Relaxed surfaces of ScTi3N4 (R-3m)

Miller indices refer to the conventional cell with roughly a = 3.0 Å, c = 29.9 Å. A slab's termination, or an adsorbate's site, needn't be the most stable one. Unless it was free, the lattice is the bulk crystal's, which may come from another functional.

A (01-18) slab with N added as an adsorbate (N33Sc8Ti24), relaxed in RPBE with the first 32 atoms held:
65
Lattice="6.1281 0 0 0 12.2606 0 0 0 21.5132" pbc="T T F"
N 0 2.964 6.172
N 3.064 2.964 6.172
Sc 1.532 4.623 6.219
Sc 4.596 4.623 6.219
N 0 6.261 6.232
N 3.064 6.261 6.232
N 0 12.227 6.238
N 3.064 12.227 6.238
N 0 9.221 6.271
N 3.064 9.221 6.271
Ti 1.532 1.459 6.379
Ti 4.596 1.459 6.379
Ti 1.532 7.733 6.444
Ti 4.596 7.733 6.444
Ti 1.532 10.733 6.453
Ti 4.596 10.733 6.453
N 1.532 1.472 8.357
N 4.596 1.472 8.357
Sc 0 3.098 8.429
Sc 3.064 3.098 8.429
N 1.532 4.678 8.372
N 4.596 4.678 8.372
N 1.532 7.689 8.394
N 4.596 7.689 8.394
N 1.532 10.716 8.431
N 4.596 10.716 8.431
Ti 0 6.155 8.485
Ti 3.064 6.155 8.485
Ti 0 9.22 8.498
Ti 3.064 9.22 8.498
Ti 0 12.209 8.451
Ti 3.064 12.209 8.451
Ti 1.532 7.639 10.514
Ti 4.596 7.643 10.506
Ti 1.532 10.725 10.523
Ti 4.596 10.714 10.515
Sc 4.596 1.539 10.614
Sc 1.532 1.553 10.62
Ti 1.532 4.656 10.57
Ti 4.596 4.655 10.565
N 0 6.155 10.581
N 3.064 6.155 10.581
N 0.004 9.177 10.611
N 3.06 9.177 10.611
N 0 12.194 10.645
N 3.064 12.195 10.645
N 3.07 3.153 10.666
N 6.122 3.153 10.666
Ti 3.066 6.153 12.555
Ti 6.127 6.153 12.555
Ti 0.002 9.12 12.561
Ti 3.061 9.12 12.561
N 1.532 4.728 12.704
N 1.532 7.658 12.727
N 4.596 7.651 12.745
N 1.532 1.577 12.756
Ti 0.018 3.152 12.762
Ti 3.045 3.153 12.762
N 4.596 4.64 12.786
N 1.532 10.602 12.783
N 4.596 10.6 12.786
Sc 3.096 12.18 12.795
Sc 6.097 12.18 12.795
N 4.597 1.63 12.852
N 1.532 2.315 13.952

A (01-18) slab with N added as an adsorbate (N33Sc8Ti24), relaxed in RPBE with the first 32 atoms held:
65
Lattice="6.1281 0 0 0 12.2606 0 0 0 21.5132" pbc="T T F"
N 0 2.964 6.172
N 3.064 2.964 6.172
Sc 1.532 4.623 6.219
Sc 4.596 4.623 6.219
N 0 6.261 6.232
N 3.064 6.261 6.232
N 0 12.227 6.238
N 3.064 12.227 6.238
N 0 9.221 6.271
N 3.064 9.221 6.271
Ti 1.532 1.459 6.379
Ti 4.596 1.459 6.379
Ti 1.532 7.733 6.444
Ti 4.596 7.733 6.444
Ti 1.532 10.733 6.453
Ti 4.596 10.733 6.453
N 1.532 1.472 8.357
N 4.596 1.472 8.357
Sc 0 3.098 8.429
Sc 3.064 3.098 8.429
N 1.532 4.678 8.372
N 4.596 4.678 8.372
N 1.532 7.689 8.394
N 4.596 7.689 8.394
N 1.532 10.716 8.431
N 4.596 10.716 8.431
Ti 0 6.155 8.485
Ti 3.064 6.155 8.485
Ti 0 9.22 8.498
Ti 3.064 9.22 8.498
Ti 0 12.209 8.451
Ti 3.064 12.209 8.451
Ti 1.532 7.66 10.512
Ti 4.596 7.656 10.511
Ti 4.596 10.731 10.544
Sc 1.532 1.492 10.635
Sc 4.596 1.496 10.613
Ti 1.532 4.668 10.56
Ti 4.596 4.669 10.56
N 0.002 6.163 10.578
N 3.062 6.163 10.578
N 3.066 9.181 10.612
N 6.126 9.181 10.612
Ti 1.532 10.725 10.553
N 3.069 12.187 10.641
N 6.123 12.187 10.641
N 0 3.151 10.656
N 3.064 3.151 10.656
Ti 3.113 3.208 12.634
Ti 6.079 3.208 12.634
Ti 0.007 6.154 12.556
Ti 3.057 6.154 12.556
Ti 3.069 9.137 12.567
Ti 6.123 9.137 12.567
N 1.532 7.652 12.735
N 4.596 7.653 12.73
N 1.532 10.558 12.71
N 1.532 1.674 12.791
N 4.596 1.711 12.825
N 1.532 4.664 12.77
N 4.596 4.668 12.782
N 4.596 10.589 12.805
Sc 0.033 12.256 12.933
Sc 3.032 12.256 12.933
N 1.532 1.013 14.054
